Relaxed structures from a DFT study of CH3CHCH2 adsorbed on N-terminated ε-TaN(10-11)

They can include metastable forms and reference structures, such as a clean host or a free molecule. Learned potentials proposed many of the starting structures, and made any amorphous part.

A slab (C3H6N48Ta48), relaxed in rev-vdW-DF2 with the first 56 atoms held:
105
Lattice="10.7408 0 0 0 10.4199 0 0 0 25" pbc="T T F"
N 3.712 1.023 6
N 9.083 3.628 6
N 3.712 6.233 6
N 9.083 8.838 6
Ta 5.541 0 6.553
Ta 0.17 2.605 6.553
Ta 5.541 5.21 6.553
Ta 0.17 7.815 6.553
Ta 2.224 0 6.961
N 7.594 0.559 6.961
Ta 7.594 2.605 6.961
N 2.224 3.164 6.961
Ta 2.224 5.21 6.961
N 7.594 5.769 6.961
Ta 7.594 7.815 6.961
N 2.224 8.374 6.961
Ta 9.648 0 7.369
Ta 4.277 2.605 7.369
Ta 9.648 5.21 7.369
Ta 4.277 7.815 7.369
N 0.735 1.023 7.922
N 6.106 3.628 7.922
N 0.735 6.233 7.922
N 6.106 8.838 7.922
N 5.292 1.023 8.447
N 10.662 3.628 8.447
N 5.292 6.233 8.447
N 10.662 8.838 8.447
Ta 7.12 0 9
Ta 1.75 2.605 9
Ta 7.12 5.21 9
Ta 1.75 7.815 9
Ta 3.803 0 9.408
N 9.174 0.559 9.408
Ta 9.174 2.605 9.408
N 3.803 3.164 9.408
Ta 3.803 5.21 9.408
N 9.174 5.769 9.408
Ta 9.174 7.815 9.408
N 3.803 8.374 9.408
Ta 0.486 0 9.816
Ta 5.857 2.605 9.816
Ta 0.486 5.21 9.816
Ta 5.857 7.815 9.816
N 2.315 1.023 10.369
N 7.685 3.628 10.369
N 2.315 6.233 10.369
N 7.685 8.838 10.369
N 6.872 1.023 10.894
N 1.501 3.628 10.894
N 6.872 6.233 10.894
N 1.501 8.838 10.894
Ta 8.7 0 11.447
Ta 3.33 2.605 11.447
Ta 8.7 5.21 11.447
Ta 3.33 7.815 11.447
Ta 0.014 2.598 11.841
Ta 5.396 5.184 11.843
N 0.016 0.557 11.858
N 5.382 3.143 11.852
N 0.012 5.771 11.86
Ta 0.022 7.81 11.863
N 5.376 8.367 11.86
Ta 5.382 10.408 11.858
Ta 2.072 0.002 12.272
Ta 7.437 2.603 12.258
Ta 2.064 5.214 12.27
Ta 7.428 7.812 12.276
N 3.884 1.02 12.8
N 9.274 3.633 12.793
N 3.917 6.22 12.794
N 9.271 8.84 12.801
N 8.407 1.006 13.32
N 3.043 3.607 13.315
N 8.421 6.217 13.337
N 3.065 8.792 13.36
Ta 10.339 0.036 13.937
Ta 4.968 2.577 13.928
Ta 10.35 5.244 13.942
Ta 4.981 7.79 13.932
Ta 6.888 5.165 14.249
Ta 6.862 0.012 14.261
N 1.577 0.63 14.265
Ta 1.487 2.625 14.253
N 7.002 3.16 14.309
N 1.643 5.82 14.336
Ta 1.504 7.842 14.336
N 7.001 8.412 14.345
Ta 9.098 2.643 14.59
Ta 3.737 5.19 14.584
Ta 9.102 7.863 14.604
Ta 3.637 10.373 14.666
N 5.386 0.969 15.134
N 5.402 6.093 15.146
N 10.736 3.592 15.161
N 10.699 8.84 15.188
C 4.335 8.76 16.102
H 4.533 7.681 16.196
C 2.871 9.06 16.308
H 3.035 0.856 16.629
H 2.271 8.222 16.697
H 5.05 9.283 16.758
C 2.6 10.337 17.091
H 1.524 0.112 17.179
H 3.084 10.317 18.083

A slab (C3H6N48Ta48), relaxed in rev-vdW-DF2 with the first 56 atoms held:
105
Lattice="10.7408 0 0 0 10.4199 0 0 0 25" pbc="T T F"
N 3.712 1.023 6
N 9.083 3.628 6
N 3.712 6.233 6
N 9.083 8.838 6
Ta 5.541 0 6.553
Ta 0.17 2.605 6.553
Ta 5.541 5.21 6.553
Ta 0.17 7.815 6.553
Ta 2.224 0 6.961
N 7.594 0.559 6.961
Ta 7.594 2.605 6.961
N 2.224 3.164 6.961
Ta 2.224 5.21 6.961
N 7.594 5.769 6.961
Ta 7.594 7.815 6.961
N 2.224 8.374 6.961
Ta 9.648 0 7.369
Ta 4.277 2.605 7.369
Ta 9.648 5.21 7.369
Ta 4.277 7.815 7.369
N 0.735 1.023 7.922
N 6.106 3.628 7.922
N 0.735 6.233 7.922
N 6.106 8.838 7.922
N 5.292 1.023 8.447
N 10.662 3.628 8.447
N 5.292 6.233 8.447
N 10.662 8.838 8.447
Ta 7.12 0 9
Ta 1.75 2.605 9
Ta 7.12 5.21 9
Ta 1.75 7.815 9
Ta 3.803 0 9.408
N 9.174 0.559 9.408
Ta 9.174 2.605 9.408
N 3.803 3.164 9.408
Ta 3.803 5.21 9.408
N 9.174 5.769 9.408
Ta 9.174 7.815 9.408
N 3.803 8.374 9.408
Ta 0.486 0 9.816
Ta 5.857 2.605 9.816
Ta 0.486 5.21 9.816
Ta 5.857 7.815 9.816
N 2.315 1.023 10.369
N 7.685 3.628 10.369
N 2.315 6.233 10.369
N 7.685 8.838 10.369
N 6.872 1.023 10.894
N 1.501 3.628 10.894
N 6.872 6.233 10.894
N 1.501 8.838 10.894
Ta 8.7 0 11.447
Ta 3.33 2.605 11.447
Ta 8.7 5.21 11.447
Ta 3.33 7.815 11.447
Ta 5.387 5.199 11.843
N 0.016 5.761 11.847
Ta 0.021 7.8 11.846
N 10.738 0.554 11.873
Ta 0.012 2.595 11.857
N 5.391 3.158 11.862
N 5.378 8.363 11.853
Ta 5.393 10.404 11.855
Ta 7.455 2.612 12.28
Ta 2.071 5.208 12.257
Ta 7.434 7.809 12.264
Ta 2.051 10.416 12.275
N 3.901 1.02 12.798
N 9.259 3.65 12.78
N 3.903 6.231 12.791
N 9.279 8.831 12.804
N 3.051 3.606 13.321
N 8.415 6.206 13.316
N 3.045 8.818 13.336
N 8.413 0.977 13.406
Ta 4.995 2.638 13.936
Ta 10.356 5.195 13.908
Ta 4.973 7.827 13.934
Ta 10.332 10.412 13.968
Ta 1.517 2.602 14.25
N 1.631 0.583 14.335
N 6.98 3.24 14.283
Ta 6.86 5.225 14.263
N 1.639 5.78 14.304
Ta 1.504 7.783 14.255
N 7.002 8.38 14.322
Ta 6.822 10.384 14.26
Ta 3.724 0.034 14.594
Ta 3.729 5.235 14.593
Ta 9.107 7.788 14.586
Ta 9.1 2.576 14.681
N 0.048 3.583 15.119
N 5.356 0.98 15.156
N 5.36 6.19 15.162
N 0.016 8.716 15.156
C 9.763 0.986 16.226
H 9.549 10.335 16.337
H 10.72 1.228 16.706
H 7.66 1.283 16.714
C 8.607 1.849 16.656
H 9.712 3.348 17.779
C 8.782 2.766 17.86
H 7.947 3.48 17.934
H 8.819 2.195 18.805

A slab (C3H6N48Ta48), relaxed in rev-vdW-DF2 with the first 56 atoms held:
105
Lattice="10.7408 0 0 0 10.4199 0 0 0 25" pbc="T T F"
N 3.712 1.023 6
N 9.083 3.628 6
N 3.712 6.233 6
N 9.083 8.838 6
Ta 5.541 0 6.553
Ta 0.17 2.605 6.553
Ta 5.541 5.21 6.553
Ta 0.17 7.815 6.553
Ta 2.224 0 6.961
N 7.594 0.559 6.961
Ta 7.594 2.605 6.961
N 2.224 3.164 6.961
Ta 2.224 5.21 6.961
N 7.594 5.769 6.961
Ta 7.594 7.815 6.961
N 2.224 8.374 6.961
Ta 9.648 0 7.369
Ta 4.277 2.605 7.369
Ta 9.648 5.21 7.369
Ta 4.277 7.815 7.369
N 0.735 1.023 7.922
N 6.106 3.628 7.922
N 0.735 6.233 7.922
N 6.106 8.838 7.922
N 5.292 1.023 8.447
N 10.662 3.628 8.447
N 5.292 6.233 8.447
N 10.662 8.838 8.447
Ta 7.12 0 9
Ta 1.75 2.605 9
Ta 7.12 5.21 9
Ta 1.75 7.815 9
Ta 3.803 0 9.408
N 9.174 0.559 9.408
Ta 9.174 2.605 9.408
N 3.803 3.164 9.408
Ta 3.803 5.21 9.408
N 9.174 5.769 9.408
Ta 9.174 7.815 9.408
N 3.803 8.374 9.408
Ta 0.486 0 9.816
Ta 5.857 2.605 9.816
Ta 0.486 5.21 9.816
Ta 5.857 7.815 9.816
N 2.315 1.023 10.369
N 7.685 3.628 10.369
N 2.315 6.233 10.369
N 7.685 8.838 10.369
N 6.872 1.023 10.894
N 1.501 3.628 10.894
N 6.872 6.233 10.894
N 1.501 8.838 10.894
Ta 8.7 0 11.447
Ta 3.33 2.605 11.447
Ta 8.7 5.21 11.447
Ta 3.33 7.815 11.447
Ta 0.013 7.809 11.841
Ta 5.397 10.394 11.843
N 0.012 0.564 11.86
Ta 0.018 2.602 11.86
N 5.378 3.158 11.86
Ta 5.383 5.199 11.858
N 0.015 5.768 11.857
N 5.381 8.354 11.853
Ta 2.065 0.005 12.271
Ta 7.428 2.603 12.276
Ta 2.068 5.212 12.27
Ta 7.436 7.812 12.259
N 3.92 1.01 12.793
N 9.27 3.631 12.801
N 3.885 6.229 12.799
N 9.273 8.843 12.793
N 8.42 1.005 13.336
N 8.408 6.215 13.32
N 3.042 8.817 13.317
N 3.068 3.581 13.353
Ta 10.351 0.037 13.942
Ta 4.982 2.578 13.93
Ta 10.339 5.245 13.94
Ta 4.963 7.785 13.926
Ta 6.892 10.371 14.248
N 1.647 0.618 14.339
N 7.001 3.204 14.341
Ta 6.861 5.224 14.26
N 1.581 5.844 14.266
Ta 1.486 7.837 14.256
N 6.998 8.364 14.312
Ta 1.516 2.639 14.37
Ta 9.104 2.653 14.605
Ta 9.095 7.853 14.591
Ta 3.741 10.4 14.584
Ta 3.637 5.156 14.654
N 5.408 0.886 15.143
N 5.363 6.168 15.126
N 10.688 3.635 15.195
N 10.735 8.803 15.16
H 4.373 2.444 16.051
C 4.256 3.543 16.127
C 2.755 3.773 16.213
H 2.496 4.819 16.565
H 2.227 3.159 16.96
H 6.205 3.812 17.075
C 5.139 3.994 17.289
H 5.026 5.065 17.507
H 4.883 3.429 18.203

A slab (C3H6N48Ta48), relaxed in rev-vdW-DF2 with the first 56 atoms held:
105
Lattice="10.7408 0 0 0 10.4199 0 0 0 25" pbc="T T F"
N 3.712 1.023 6
N 9.083 3.628 6
N 3.712 6.233 6
N 9.083 8.838 6
Ta 5.541 0 6.553
Ta 0.17 2.605 6.553
Ta 5.541 5.21 6.553
Ta 0.17 7.815 6.553
Ta 2.224 0 6.961
N 7.594 0.559 6.961
Ta 7.594 2.605 6.961
N 2.224 3.164 6.961
Ta 2.224 5.21 6.961
N 7.594 5.769 6.961
Ta 7.594 7.815 6.961
N 2.224 8.374 6.961
Ta 9.648 0 7.369
Ta 4.277 2.605 7.369
Ta 9.648 5.21 7.369
Ta 4.277 7.815 7.369
N 0.735 1.023 7.922
N 6.106 3.628 7.922
N 0.735 6.233 7.922
N 6.106 8.838 7.922
N 5.292 1.023 8.447
N 10.662 3.628 8.447
N 5.292 6.233 8.447
N 10.662 8.838 8.447
Ta 7.12 0 9
Ta 1.75 2.605 9
Ta 7.12 5.21 9
Ta 1.75 7.815 9
Ta 3.803 0 9.408
N 9.174 0.559 9.408
Ta 9.174 2.605 9.408
N 3.803 3.164 9.408
Ta 3.803 5.21 9.408
N 9.174 5.769 9.408
Ta 9.174 7.815 9.408
N 3.803 8.374 9.408
Ta 0.486 0 9.816
Ta 5.857 2.605 9.816
Ta 0.486 5.21 9.816
Ta 5.857 7.815 9.816
N 2.315 1.023 10.369
N 7.685 3.628 10.369
N 2.315 6.233 10.369
N 7.685 8.838 10.369
N 6.872 1.023 10.894
N 1.501 3.628 10.894
N 6.872 6.233 10.894
N 1.501 8.838 10.894
Ta 8.7 0 11.447
Ta 3.33 2.605 11.447
Ta 8.7 5.21 11.447
Ta 3.33 7.815 11.447
Ta 0.018 7.803 11.844
N 5.386 8.366 11.846
Ta 5.391 10.405 11.847
N 0.007 0.548 11.854
Ta 0.021 2.589 11.852
N 5.367 3.16 11.872
Ta 5.382 5.2 11.857
N 0.022 5.762 11.861
Ta 7.421 2.6 12.272
Ta 2.087 5.216 12.284
Ta 7.441 7.815 12.257
Ta 2.064 10.415 12.265
N 3.908 1.018 12.805
N 9.27 3.624 12.795
N 3.889 6.252 12.784
N 9.275 8.835 12.791
N 8.415 1.002 13.335
N 8.423 6.213 13.319
N 3.045 8.812 13.317
N 3.043 3.584 13.415
Ta 10.344 0.011 13.934
Ta 10.365 5.241 13.932
Ta 4.986 7.8 13.907
Ta 4.963 2.601 13.966
Ta 6.89 5.206 14.245
N 1.631 0.566 14.322
Ta 1.449 2.57 14.253
N 7.002 3.186 14.328
N 1.613 5.839 14.294
Ta 1.491 7.827 14.266
N 7.01 8.389 14.303
Ta 6.87 10.392 14.257
Ta 9.089 2.637 14.591
Ta 9.1 7.841 14.592
Ta 3.737 10.395 14.586
Ta 3.727 5.183 14.7
N 10.719 3.585 15.143
N 5.429 6.192 15.111
N 5.381 0.908 15.159
N 10.732 8.793 15.162
C 4.473 3.612 16.242
H 4.149 2.576 16.411
H 5.492 3.751 16.624
C 3.427 4.572 16.758
H 1.89 3.045 17.01
H 3.878 5.4 17.331
C 2.237 3.979 17.489
H 1.374 4.661 17.501
H 2.492 3.721 18.532
